Relaxed crystal structures

TaSe3 (P21/m), relaxed in r2SCAN+rVV10:
{"group": "P2_1/m", "cell": {"a": 10.074, "b": 3.488, "c": 15.569, "beta": 108.06}, "sites": [["Ta", "2e", 0.0341, 0.25, 0.3823], ["Ta", "2e", 0.3346, 0.25, 0.0396], ["Ta", "2e", 0.3894, 0.25, 0.7056], ["Se", "2e", 0.123, 0.25, 0.5667], ["Se", "2e", 0.4068, 0.25, 0.2244], ["Se", "2e", 0.4623, 0.25, 0.9067], ["Se", "2e", 0.5811, 0.25, 0.4136], ["Se", "2e", 0.7567, 0.25, 0.5852], ["Se", "2e", 0.7762, 0.25, 0.2525], ["Se", "2e", 0.8249, 0.25, 0.0753], ["Se", "2e", 0.8386, 0.25, 0.9249], ["Se", "2e", 0.938, 0.25, 0.7373]]}

Hf2TaSe6 (P-31m), relaxed in r2SCAN+rVV10:
{"group": "P-31m", "cell": {"a": 6.325, "c": 6.221}, "sites": [["Ta", "1a", 0, 0, 0], ["Hf", "2c", "1/3", "2/3", 0], ["Se", "6k", 0.3259, 0, 0.2559]]}

K2TaSe2 (P63/mmc), relaxed in r2SCAN+rVV10:
{"group": "P6_3/mmc", "cell": {"a": 3.642, "c": 24.027}, "sites": [["Ta", "2b", 0, 0, 0.25], ["Se", "4f", "1/3", "2/3", 0.1835], ["K", "4f", "1/3", "2/3", 0.5845]]}

GaTa4Se9 (P3m1), relaxed in r2SCAN+rVV10:
{"group": "P3m1", "cell": {"a": 6.913, "c": 9.991}, "sites": [["Ta", "3d", 0.1766, 0.8234, 0], ["Ta", "1c", "2/3", "1/3", 0.0043], ["Se", "3d", 0.8383, 0.1617, 0.1666], ["Se", "1b", "1/3", "2/3", 0.1759], ["Se", "3d", 0.8332, 0.1668, 0.8415], ["Se", "1b", "1/3", "2/3", 0.8249], ["Ga", "1a", 0, 0, 0.3403], ["Se", "1a", 0, 0, 0.5573]]}

Ta4Se9 (R3m), relaxed in r2SCAN+rVV10:
{"group": "R3m", "cell": {"a": 6.932, "c": 24.445}, "sites": [["Ta", "9b", 0.1802, 0.8198, 0], ["Ta", "3a", 0, 0, 0.6683], ["Se", "9b", 0.501, 0.499, 0.0704], ["Se", "3a", 0, 0, 0.0604], ["Se", "9b", 0.5029, 0.4971, 0.9315], ["Se", "3a", 0, 0, 0.9387], ["Se", "3a", 0, 0, 0.1528]]}

Ta4Se9 (P3m1), relaxed in r2SCAN+rVV10:
{"group": "P3m1", "cell": {"a": 6.92, "c": 7.967}, "sites": [["Ta", "3d", 0.1804, 0.8196, 0], ["Ta", "1c", "2/3", "1/3", -0.0002], ["Se", "3d", 0.5019, 0.4981, 0.2139], ["Se", "1a", 0, 0, 0.1867], ["Se", "3d", 0.502, 0.498, 0.7863], ["Se", "1a", 0, 0, 0.8151], ["Se", "1a", 0, 0, 0.4896]]}

Ta4Se9 (Cm), relaxed in r2SCAN+rVV10:
{"group": "Cm", "cell": {"a": 12.009, "b": 6.927, "c": 9.306, "beta": 119.05}, "sites": [["Ta", "2a", 0.1802, 0, 0], ["Ta", "4b", 0.9101, 0.2694, 0.0019], ["Ta", "2a", 0.6701, 0, 0.006], ["Se", "2a", 0.5816, 0, 0.2123], ["Se", "4b", 0.8295, 0.751, 0.2129], ["Se", "2a", 0.069, 0, 0.1832], ["Se", "2a", 0.4278, 0, 0.7987], ["Se", "4b", 0.6707, 0.7535, 0.7943], ["Se", "2a", 0.9305, 0, 0.8172], ["Se", "2a", 0.1882, 0, 0.4619]]}

Ta4Se9 (Amm2), relaxed in r2SCAN+rVV10:
{"group": "Amm2", "cell": {"a": 7.718, "b": 6.93, "c": 12.014}, "sites": [["Ta", "2a", 0, 0, 0], ["Ta", "2a", 0, 0, 0.4838], ["Ta", "4d", 0, 0.2268, 0.226], ["Se", "2b", 0.5, 0, 0.7754], ["Se", "4c", 0.1866, 0, 0.8181], ["Se", "4c", 0.2208, 0, 0.3192], ["Se", "8f", 0.2211, 0.2463, 0.5658]]}

Li5Ta24Se49 (P3m1), relaxed in r2SCAN+rVV10:
{"group": "P3m1", "cell": {"a": 6.928, "c": 41.276}, "sites": [["Ta", "3d", 0.1757, 0.8243, 0], ["Ta", "1c", "2/3", "1/3", -0.0006], ["Se", "3d", 0.8352, 0.1648, 0.9609], ["Se", "1b", "1/3", "2/3", 0.9577], ["Se", "3d", 0.8353, 0.1647, 0.0396], ["Se", "1b", "1/3", "2/3", 0.0422], ["Li", "1c", "2/3", "1/3", 0.0804], ["Ta", "3d", 0.1562, 0.8438, 0.161], ["Ta", "1c", "2/3", "1/3", 0.161], ["Se", "3d", 0.4975, 0.5025, 0.1217], ["Se", "1a", 0, 0, 0.1186], ["Se", "3d", 0.4976, 0.5024, 0.2004], ["Se", "1a", 0, 0, 0.2035], ["Li", "1c", "2/3", "1/3", 0.2414], ["Ta", "3d", 0.1771, 0.8229, 0.3216], ["Ta", "1c", "2/3", "1/3", 0.3216], ["Se", "3d", 0.8358, 0.1642, 0.2823], ["Se", "1b", "1/3", "2/3", 0.2792], ["Se", "3d", 0.8358, 0.1642, 0.3609], ["Se", "1b", "1/3", "2/3", 0.364], ["Li", "1c", "2/3", "1/3", 0.4018], ["Ta", "3d", 0.1563, 0.8437, 0.4821], ["Ta", "1c", "2/3", "1/3", 0.4821], ["Se", "3d", 0.4975, 0.5025, 0.4428], ["Se", "1a", 0, 0, 0.4397], ["Se", "3d", 0.4975, 0.5025, 0.5214], ["Se", "1a", 0, 0, 0.5245], ["Li", "1c", "2/3", "1/3", 0.5622], ["Ta", "3d", 0.1771, 0.8229, 0.6425], ["Ta", "1c", "2/3", "1/3", 0.6425], ["Se", "3d", 0.8358, 0.1642, 0.6032], ["Se", "1b", "1/3", "2/3", 0.6001], ["Se", "3d", 0.8361, 0.1639, 0.6818], ["Se", "1b", "1/3", "2/3", 0.6849], ["Li", "1c", "2/3", "1/3", 0.7216], ["Ta", "3d", 0.1782, 0.8218, 0.8036], ["Ta", "1c", "2/3", "1/3", 0.8043], ["Se", "3d", 0.5006, 0.4994, 0.7629], ["Se", "1a", 0, 0, 0.7668], ["Se", "3d", 0.5012, 0.4988, 0.8448], ["Se", "1a", 0, 0, 0.8397], ["Se", "1a", 0, 0, 0.8946]]}

LiTa4Se8 (P63/mmc), relaxed in r2SCAN+rVV10:
{"group": "P6_3/mmc", "cell": {"a": 6.928, "c": 13.254}, "sites": [["Li", "2a", 0, 0, 0], ["Ta", "2b", 0, 0, 0.25], ["Ta", "6h", 0.4896, 0.9792, 0.25], ["Se", "4f", "1/3", "2/3", 0.118], ["Se", "12k", 0.8309, 0.6618, 0.1275]]}

Al2TaSe4 (P-3m1), relaxed in r2SCAN+rVV10:
{"group": "P-3m1", "cell": {"a": 3.728, "c": 13.393}, "sites": [["Ta", "1a", 0, 0, 0], ["Se", "2d", "1/3", "2/3", 0.1154], ["Al", "2d", "1/3", "2/3", 0.2913], ["Se", "2d", "1/3", "2/3", 0.6248]]}

Li5Ta24Se49 (Cm), relaxed in r2SCAN+rVV10:
{"group": "Cm", "cell": {"a": 11.995, "b": 6.927, "c": 41.236, "beta": 92.71}, "sites": [["Ta", "2a", 0.8114, 0, -0.0006], ["Ta", "4b", 0.0593, 0.2686, 0.0002], ["Ta", "2a", 0.3243, 0, 1], ["Se", "2a", 0.1405, 0, 0.9637], ["Se", "4b", 0.3898, 0.2522, 0.9591], ["Se", "2a", 0.6411, 0, 0.9586], ["Se", "2a", 0.1521, 0, 0.0381], ["Se", "4b", 0.4033, 0.2553, 0.0408], ["Se", "2a", 0.6558, 0, 0.0413], ["Li", "2a", 0.3189, 0, 0.081], ["Ta", "2a", 0.8451, 0, 0.1612], ["Ta", "4b", 0.0796, 0.2347, 0.1613], ["Ta", "2a", 0.3347, 0, 0.1612], ["Se", "2a", 0.4973, 0, 0.1218], ["Se", "4b", 0.2437, 0.7462, 0.1219], ["Se", "2a", -0.0052, 0, 0.1188], ["Se", "2a", 0.5102, 0, 0.2007], ["Se", "4b", 0.2566, 0.7462, 0.2007], ["Se", "2a", 0.0084, 0, 0.2037], ["Li", "2a", 0.3478, 0, 0.2417], ["Ta", "2a", 0.8505, 0, 0.3222], ["Ta", "4b", 0.116, 0.2655, 0.3222], ["Ta", "2a", 0.3609, 0, 0.3222], ["Se", "2a", 0.1853, 0, 0.2828], ["Se", "4b", 0.439, 0.2537, 0.2828], ["Se", "2a", 0.6873, 0, 0.2797], ["Se", "2a", 0.1981, 0, 0.3616], ["Se", "4b", 0.4518, 0.2537, 0.3616], ["Se", "2a", 0.7011, 0, 0.3647], ["Li", "2a", 0.374, 0, 0.4027], ["Ta", "2a", 0.8974, 0, 0.4831], ["Ta", "4b", 0.1319, 0.2345, 0.4831], ["Ta", "2a", 0.3871, 0, 0.4831], ["Se", "2a", 0.5498, 0, 0.4437], ["Se", "4b", 0.2961, 0.7463, 0.4437], ["Se", "2a", 0.0468, 0, 0.4407], ["Se", "2a", 0.5626, 0, 0.5225], ["Se", "4b", 0.3089, 0.7463, 0.5225], ["Se", "2a", 0.0606, 0, 0.5256], ["Li", "2a", 0.4002, 0, 0.5636], ["Ta", "2a", 0.9032, 0, 0.6441], ["Ta", "4b", 0.1685, 0.2653, 0.6441], ["Ta", "2a", 0.4134, 0, 0.6441], ["Se", "2a", 0.2378, 0, 0.6047], ["Se", "4b", 0.4915, 0.2537, 0.6047], ["Se", "2a", 0.7398, 0, 0.6016], ["Se", "2a", 0.2504, 0, 0.6835], ["Se", "4b", 0.5044, 0.254, 0.6835], ["Se", "2a", 0.7536, 0, 0.6865], ["Li", "2a", 0.4262, 0, 0.7237], ["Ta", "2a", 0.9309, 0, 0.8057], ["Ta", "4b", 0.1941, 0.2635, 0.8057], ["Ta", "2a", 0.44, 0, 0.8065], ["Se", "2a", 0.5993, 0, 0.765], ["Se", "4b", 0.3501, 0.7507, 0.7651], ["Se", "2a", 0.1002, 0, 0.7675], ["Se", "2a", 0.6119, 0, 0.8469], ["Se", "4b", 0.3637, 0.752, 0.8468], ["Se", "2a", 0.1125, 0, 0.8427], ["Se", "2a", 0.1257, 0, 0.9035]]}

Ta8Se17 (C2/m), no spin, relaxed in r2SCAN+rVV10:
{"group": "C2/m", "cell": {"a": 11.987, "b": 6.916, "c": 14.55, "beta": 98.26}, "sites": [["Ta", "4i", 0.2231, 0, 0.2786], ["Ta", "4i", 0.2882, 0, 0.724], ["Ta", "8j", 0.0437, 0.2663, 0.7216], ["Se", "2a", 0, 0, 0], ["Se", "4i", 0.0273, 0, 0.1734], ["Se", "4i", 0.0639, 0, 0.386], ["Se", "4i", 0.4319, 0, 0.6059], ["Se", "4i", 0.4741, 0, 0.8404], ["Se", "8j", 0.1857, 0.2458, 0.6056], ["Se", "8j", 0.226, 0.2484, 0.8405]]}

Li5Ta24Se49 (P3m1), relaxed in r2SCAN+rVV10:
{"group": "P3m1", "cell": {"a": 6.919, "c": 41.981}, "sites": [["Ta", "3d", 0.1666, 0.8334, 0], ["Ta", "1c", "2/3", "1/3", 0.0004], ["Se", "3d", 0.8334, 0.1666, 0.9606], ["Se", "1b", "1/3", "2/3", 0.9601], ["Se", "3d", 0.8335, 0.1665, 0.0399], ["Se", "1b", "1/3", "2/3", 0.0394], ["Ta", "3d", 0.1577, 0.8423, 0.1529], ["Ta", "1c", "2/3", "1/3", 0.1525], ["Se", "3d", 0.4983, 0.5017, 0.1143], ["Se", "1a", 0, 0, 0.1118], ["Se", "3d", 0.4981, 0.5019, 0.1919], ["Se", "1a", 0, 0, 0.1946], ["Li", "1c", "2/3", "1/3", 0.2319], ["Ta", "3d", 0.1682, 0.8318, 0.3124], ["Ta", "1c", "2/3", "1/3", 0.3126], ["Se", "3d", 0.8346, 0.1654, 0.2728], ["Se", "1b", "1/3", "2/3", 0.2723], ["Se", "3d", 0.8334, 0.1666, 0.3517], ["Se", "1b", "1/3", "2/3", 0.3521], ["Ta", "3d", 0.1577, 0.8423, 0.4648], ["Ta", "1c", "2/3", "1/3", 0.4644], ["Se", "3d", 0.4984, 0.5016, 0.4262], ["Se", "1a", 0, 0, 0.4236], ["Se", "3d", 0.498, 0.502, 0.5037], ["Se", "1a", 0, 0, 0.5064], ["Li", "1c", "2/3", "1/3", 0.5441], ["Ta", "3d", 0.1754, 0.8246, 0.6236], ["Ta", "1c", "2/3", "1/3", 0.6239], ["Se", "3d", 0.8354, 0.1646, 0.5847], ["Se", "1b", "1/3", "2/3", 0.582], ["Se", "3d", 0.835, 0.165, 0.6622], ["Se", "1b", "1/3", "2/3", 0.6648], ["Ta", "3d", 0.1708, 0.8292, 0.7749], ["Ta", "1c", "2/3", "1/3", 0.7753], ["Se", "3d", 0.5011, 0.4989, 0.7359], ["Se", "1a", 0, 0, 0.7363], ["Se", "3d", 0.5008, 0.4992, 0.8159], ["Se", "1a", 0, 0, 0.8125], ["Li", "3d", 0.8462, 0.1538, 0.8583], ["Se", "1a", 0, 0, 0.8945]]}
